Relaxed surfaces of Ni2CrMoO8 (Amm2)

Miller indices refer to the conventional cell with roughly a = 6.2 Å, b = 5.6 Å, c = 8.4 Å. A slab's termination, or an adsorbate's site, needn't be the most stable one. Unless it was free, the lattice is the bulk crystal's, which may come from another functional.

A (101) slab (5 Cr, 5 Mo, 10 Ni and 40 O atoms), relaxed in r2SCAN with the first 22 atoms held:
60
Lattice="5.5807 0 0 0 10.3375 0 0 0 26.8137" pbc="T T F"
Mo 2.79 9.445 11.493
O 2.79 0.754 12.03
O 2.79 5.703 12.055
O 1.305 8.614 12.108
O 4.276 8.614 12.108
O 0 6.074 12.234
O 1.392 3.145 12.331
O 4.189 3.145 12.331
O 0 0.816 12.436
Cr 0 2.361 12.911
Ni 2.79 4.214 13.402
Ni 0 9.431 13.467
Mo 0 6.106 13.965
O 0 2.365 14.527
O 0 7.753 14.502
O 1.486 5.275 14.58
O 4.095 5.275 14.58
O 2.79 2.735 14.705
O 1.399 10.144 14.802
O 4.182 10.144 14.802
O 2.79 7.815 14.908
Cr 2.79 9.359 15.383
O 0 2.187 7.088
O 0 7.486 7.466
O 1.336 9.897 7.504
O 4.245 9.897 7.504
Cr 0 9.079 8.001
Ni 2.79 0.435 8.465
Ni 0 6.015 8.6
Mo 0 2.439 8.752
O 0 4.183 9.027
O 1.508 1.691 9.475
O 4.073 1.691 9.475
O 0 9.025 9.633
O 2.79 9.356 9.772
O 2.79 4.172 9.946
O 1.403 6.514 9.884
O 4.178 6.514 9.884
Cr 2.79 5.706 10.441
Ni 2.79 2.426 10.921
Ni 0 7.581 10.959
Ni 0 0.848 15.853
Ni 2.79 6.094 15.981
Mo 2.79 2.766 16.429
O 1.315 1.914 17.038
O 4.266 1.914 17.038
O 2.79 4.397 17.003
O 2.79 9.398 16.994
O 0 9.782 17.195
O 1.427 6.766 17.386
O 4.154 6.766 17.386
O 0 4.426 17.747
Cr 0 6.055 18.027
Ni 0 2.603 18.32
Ni 2.79 7.989 18.354
Mo 0 9.761 18.939
O 1.432 8.865 19.445
O 4.149 8.865 19.445
O 0 1.147 19.503
O 0 6.297 19.568

A (010) slab (4 Cr, 4 Mo, 8 Ni and 32 O atoms), relaxed in r2SCAN:
48
Lattice="6.1511 0 0 0 8.3083 0 0 0 25.9224" pbc="T T F"
O 3.076 3.909 7.266
O 0.002 4.55 7.492
O 1.645 1.799 8.479
O 4.504 1.798 8.478
Mo 3.075 2.876 8.59
Cr 0 5.486 8.743
O 1.335 6.478 8.681
O 4.815 6.476 8.68
Ni 1.478 0.015 9.019
Ni 4.672 0.013 9.018
O 3.076 3.891 10.145
O 3.075 8.228 10.139
O 0 4.472 10.151
O 6.15 0.23 10.26
Ni 1.517 4.167 11.44
Ni 4.635 4.168 11.44
Cr 0 1.246 11.648
O 1.308 2.185 11.576
O 4.843 2.186 11.576
O 1.676 6.14 11.56
O 4.476 6.14 11.559
Mo 3.076 7.144 11.626
O 3.076 3.993 12.799
O 0 4.437 12.895
O 0 0.282 13.027
O 3.076 8.147 13.123
Mo 3.076 2.99 14.296
Cr 0 5.4 14.274
O 1.308 6.34 14.347
O 4.843 6.34 14.346
O 1.676 1.985 14.363
O 4.476 1.986 14.363
Ni 1.517 0.013 14.482
Ni 4.635 0.013 14.482
O 6.15 4.384 15.663
O 0 0.318 15.772
O 3.075 4.074 15.783
O 3.076 8.045 15.778
Ni 1.478 4.169 16.903
Ni 4.672 4.167 16.904
Cr 0 1.332 17.18
O 1.335 2.323 17.241
O 4.815 2.322 17.243
Mo 3.075 7.03 17.332
O 1.645 5.954 17.443
O 4.504 5.952 17.444
O 0.002 0.396 18.431
O 3.076 8.064 18.657

A (211) slab (4 Cr, 4 Mo, 8 Ni and 32 O atoms), relaxed in r2SCAN with the first 24 atoms held:
48
Lattice="5.0043 0 0 -1.2192 11.1212 0 0 0 25.8665" pbc="T T F"
O 3.535 5.498 10.89
O -0.382 8.579 10.974
O 2.472 2.78 11.132
O 1.643 0.2 11.284
Mo 1.305 8.032 11.337
Ni 1.877 4.679 11.669
Ni 3.769 10.284 11.736
Cr 2.438 1.364 12.072
O 2.138 9.279 12.203
O 1.275 6.525 12.338
O 4.024 0.855 12.41
O 0.246 3.859 12.415
O 1.643 1.639 13.452
O 2.73 4.72 13.536
O -0.64 10.042 13.695
O 3.535 7.461 13.846
Mo 4.417 4.173 13.9
Ni -0.016 0.819 14.232
Ni 1.877 6.424 14.299
Cr -0.673 8.626 14.635
O 0.246 5.419 14.765
O 4.387 2.665 14.901
O 3.357 -0.001 14.977
O 0.913 8.117 14.973
O -0.01 0.261 7.067
O 2.811 1.405 8.46
Mo 4.437 0.716 8.601
O 3.495 4.184 8.644
O -0.578 6.75 8.729
Ni 1.997 3.013 9.21
O 0.389 2.005 9.323
Ni 3.745 8.454 9.254
Cr 4.349 5.272 9.502
O 3.266 10.306 9.691
O 0.918 4.7 9.84
O 2.053 7.749 9.788
O 0.888 0.891 16.145
O 3.584 8.894 16.052
O 2.383 6.312 16.262
Mo 2.551 0.257 16.5
O 1.495 3.683 16.636
Ni 1.913 8.144 16.65
Ni -0.114 2.637 16.809
Cr 2.431 4.871 17.276
O 1.258 9.791 17.332
O 3.462 1.427 17.434
O 3.96 4.262 17.357
O 1.941 5.286 18.709

A (001) slab (3 Cr, 3 Mo, 6 Ni and 24 O atoms), relaxed in r2SCAN with the first 16 atoms held:
36
Lattice="5.5807 0 0 0 6.1511 0 0 0 27.234" pbc="T T F"
O 2.79 1.665 11.444
O 2.79 4.486 11.444
O 0 1.301 11.636
O 0 4.85 11.636
Mo 2.79 3.076 12.448
O 1.305 3.076 13.482
O 4.276 3.076 13.482
Ni 0 1.498 13.634
Ni 0 4.654 13.634
O 1.399 0 13.856
O 4.182 0 13.856
Cr 2.79 0 14.831
O 0 1.665 15.598
O 0 4.486 15.598
O 2.79 1.301 15.79
O 2.79 4.85 15.79
O 0 4.452 7.14
O 0 1.677 7.155
Mo 0 3.07 8.119
O 1.542 3.074 9.187
O 4.039 3.074 9.187
Ni 2.79 1.543 9.518
Ni 2.79 4.606 9.519
O 1.407 6.15 9.691
O 4.174 6.15 9.691
Cr 0 0 10.66
Mo 0 3.076 16.617
Ni 2.79 1.489 17.726
O 1.5 3.076 17.651
O 4.081 3.076 17.651
Ni 2.79 4.662 17.726
O 1.481 0 18.043
O 4.1 0 18.043
Cr 0 0.001 18.985
O 0 1.298 19.873
O 0 4.857 19.876
